Relaxed crystal structures

BaLa5Te8 (I-4), relaxed in r2SCAN+rVV10:
{"group": "I-4", "cell": {"a": 9.775, "c": 9.727}, "sites": [["Ba", "2a", 0, 0, 0], ["La", "2c", 0, 0.5, 0.25], ["La", "8g", 0.1271, 0.2514, 0.6278], ["Te", "8g", 0.0752, 0.1781, 0.3072], ["Te", "8g", 0.0784, 0.3333, 0.9497]]}

BaLa5Te6 (P4/nmm), relaxed in r2SCAN+rVV10:
{"group": "P4/nmm", "origin": 2, "cell": {"a": 4.627, "c": 39.293}, "sites": [["Ba", "2c", 0.25, 0.25, 0.043], ["Te", "2c", 0.25, 0.25, 0.1301], ["La", "2c", 0.25, 0.25, 0.213], ["Te", "2c", 0.25, 0.25, 0.2951], ["La", "2c", 0.25, 0.25, 0.3772], ["Te", "2c", 0.25, 0.25, 0.4591], ["La", "2c", 0.25, 0.25, 0.541], ["Te", "2c", 0.25, 0.25, 0.6232], ["La", "2c", 0.25, 0.25, 0.7054], ["Te", "2c", 0.25, 0.25, 0.7872], ["La", "2c", 0.25, 0.25, 0.8687], ["Te", "2c", 0.25, 0.25, 0.9527]]}

BaLa11 (P-3m1), relaxed in r2SCAN+rVV10:
{"group": "P-3m1", "cell": {"a": 3.802, "c": 36.732}, "sites": [["Ba", "1a", 0, 0, 0], ["La", "2d", "1/3", "2/3", 0.0932], ["La", "2c", 0, 0, 0.1733], ["La", "2d", "2/3", "1/3", 0.2561], ["La", "2c", 0, 0, 0.3375], ["La", "2d", "1/3", "2/3", 0.419], ["La", "1b", 0, 0, 0.5]]}

BaLa11 (P-3m1), relaxed in PBEsol:
{"group": "P-3m1", "cell": {"a": 3.687, "c": 35.722}, "sites": [["Ba", "1a", 0, 0, 0], ["La", "2d", "1/3", "2/3", 0.0927], ["La", "2c", 0, 0, 0.1727], ["La", "2d", "2/3", "1/3", 0.2551], ["La", "2c", 0, 0, 0.3363], ["La", "2d", "1/3", "2/3", 0.4183], ["La", "1b", 0, 0, 0.5]]}

BaLa11 (P-3m1), relaxed in r2SCAN+rVV10:
{"group": "P-3m1", "cell": {"a": 3.816, "c": 73.495}, "sites": [["Ba", "2d", "1/3", "2/3", 0.0261], ["La", "2d", "2/3", "1/3", 0.0715], ["La", "2c", 0, 0, 0.1123], ["La", "2d", "1/3", "2/3", 0.1533], ["La", "2c", 0, 0, 0.1939], ["La", "2d", "2/3", "1/3", 0.2347], ["La", "2c", 0, 0, 0.2753], ["La", "2d", "1/3", "2/3", 0.316], ["La", "2c", 0, 0, 0.3567], ["La", "2d", "2/3", "1/3", 0.3974], ["La", "2c", 0, 0, 0.4383], ["La", "2d", "1/3", "2/3", 0.4793]]}

BaLa8 (P-3), relaxed in r2SCAN+rVV10:
{"group": "P-3", "cell": {"a": 7.532, "c": 43.87}, "sites": [["Ba", "6g", 0.3304, -0.0011, 0.0429], ["La", "2c", 0, 0, 0.1204], ["La", "6g", 0.5308, -0.0056, 0.121], ["La", "2d", "1/3", "2/3", 0.1892], ["La", "6g", 0.8126, 0.6646, 0.1887], ["La", "2c", 0, 0, 0.2573], ["La", "6g", 0.5087, 0.0011, 0.2582], ["La", "2d", "2/3", "1/3", 0.326], ["La", "6g", 0.1614, 0.3318, 0.3264], ["La", "2c", 0, 0, 0.3957], ["La", "6g", 0.502, 0.0008, 0.3957], ["La", "2d", "1/3", "2/3", 0.4651], ["La", "6g", 0.8322, 0.6663, 0.4649]]}

La (C2/m), relaxed in r2SCAN+rVV10:
{"group": "C2/m", "cell": {"a": 6.507, "b": 3.765, "c": 72.726, "beta": 90.06}, "sites": [["La", "4i", 0.0025, 0, 0.1043], ["La", "4i", 0.0065, 0, 0.4372], ["La", "4i", 0.0078, 0, 0.1877], ["La", "4i", 0.0127, 0, 0.2704], ["La", "4i", 0.0189, 0, 0.3531], ["La", "4i", 0.3152, 0, 0.6053], ["La", "4i", 0.3211, 0, 0.7709], ["La", "4i", 0.3342, 0, 0.1461], ["La", "4i", 0.335, 0, 0.0213], ["La", "4i", 0.3349, 0, 0.937], ["La", "4i", 0.3385, 0, 0.4787], ["La", "4i", 0.3452, 0, 0.3116]]}

BaLa12 (P-3), relaxed in r2SCAN+rVV10:
{"group": "P-3", "cell": {"a": 7.529, "c": 62.074}, "sites": [["Ba", "6g", 0.3293, -0.0001, 0.0303], ["La", "2c", 0, 0, 0.0863], ["La", "6g", 0.5335, -0.0062, 0.0852], ["La", "2d", "1/3", "2/3", 0.1334], ["La", "6g", 0.8102, 0.6634, 0.1333], ["La", "2c", 0, 0, 0.1815], ["La", "6g", 0.5098, 0.0011, 0.1824], ["La", "2d", "2/3", "1/3", 0.2303], ["La", "6g", 0.161, 0.3315, 0.2304], ["La", "2c", 0, 0, 0.2793], ["La", "6g", 0.5023, 0.0011, 0.2793], ["La", "2d", "1/3", "2/3", 0.3283], ["La", "6g", 0.8328, 0.6668, 0.3284], ["La", "2d", "2/3", "1/3", 0.3773], ["La", "6g", 0.1671, 0.334, 0.3774], ["La", "2c", 0, 0, 0.4264], ["La", "6g", 0.5015, 0.0028, 0.4263], ["La", "2d", "2/3", "1/3", 0.4766], ["La", "6g", 0.1663, 0.3328, 0.4756]]}

BaLa8 (I4/mmm), relaxed in r2SCAN+rVV10:
{"group": "I4/mmm", "cell": {"a": 11.436, "c": 5.182}, "sites": [["Ba", "2a", 0, 0, 0], ["La", "8h", 0.3184, 0.3184, 0], ["La", "8i", 0.3381, 0, 0]]}

BaLa8 (C2/m), relaxed in r2SCAN+rVV10:
{"group": "C2/m", "cell": {"a": 6.57, "b": 3.81, "c": 83.525, "beta": 91.11}, "sites": [["Ba", "2a", 0, 0, 0], ["Ba", "4i", 0.0348, 0, 0.0452], ["La", "4i", 0.0867, 0, 0.193], ["La", "4i", 0.1302, 0, 0.337], ["La", "4i", 0.1628, 0, 0.4817], ["La", "4i", 0.1881, 0, 0.5907], ["La", "4i", 0.2251, 0, 0.7353], ["La", "4i", 0.272, 0, 0.8792], ["La", "4i", 0.4006, 0, 0.0851], ["La", "4i", 0.4115, 0, 0.1571], ["La", "4i", 0.4319, 0, 0.2288], ["La", "4i", 0.4552, 0, 0.3007], ["La", "4i", 0.4747, 0, 0.3733], ["La", "4i", 0.4902, 0, 0.4454]]}
